Relaxed point defects in YGa2 (P6/mmm)

Each is one defect in a periodic cell, named by the atoms that it adds and removes. Nearby atoms may have rearranged, and its site needn't be the most stable one. Unless it was free, the lattice is the bulk crystal's, which may come from another functional.

Mg in place of one Y atom (Ga32MgY15), relaxed in r2SCAN:
48
Lattice="-6.2637 3.6163 -8.2704 2.0879 -10.849 0 4.1758 -21.698 16.5408" pbc="T T T"
Ga -4.174 -4.819 -6.159
Ga -4.175 -2.413 -6.23
Y -2.088 -3.616 -4.135
Y -4.174 0.003 -4.135
Ga 0.007 -9.647 -2.066
Ga -2.08 -8.443 -2.079
Ga -2.089 -6.03 -2.064
Ga -4.177 -4.824 -2.064
Ga -2.089 -1.208 -2.111
Ga -2.086 -13.259 -2.041
Y -2.109 -10.848 0
Y -0.012 -7.215 0
Y -2.098 -3.634 0
Mg 0 0 0
Ga -2.086 -13.259 2.041
Ga -0.001 -4.82 2.041
Ga -0.001 -16.879 2.064
Ga -2.09 -15.673 2.064
Ga 2.086 -13.263 2.111
Ga -0.001 -12.057 2.111
Ga 0.007 -9.647 2.066
Ga -2.08 -8.443 2.079
Y 0 -14.465 4.135
Y -2.086 -10.846 4.135
Y 2.088 -10.849 4.131
Y -0.002 -7.235 4.135
Ga 0.001 -24.111 6.23
Ga 2.08 -20.488 6.192
Ga -0.007 -19.283 6.205
Ga 0.001 -16.873 6.159
Ga -2.086 -15.668 6.159
Ga 2.086 -15.671 6.23
Ga 2.09 -13.258 6.207
Ga 0.001 -12.052 6.207
Y 0.012 -21.716 8.27
Y 2.109 -18.083 8.27
Y 0.01 -14.448 8.27
Y 2.088 -10.849 8.27
Ga 4.177 -24.107 10.334
Ga 2.089 -22.901 10.334
Ga 2.08 -20.488 10.349
Ga -0.007 -19.283 10.336
Ga 2.086 -15.671 10.311
Ga 2.089 -27.722 10.382
Y 4.176 -21.698 12.41
Y 2.086 -18.084 12.406
Ga 4.174 -24.112 14.429
Ga 4.175 -26.518 14.5
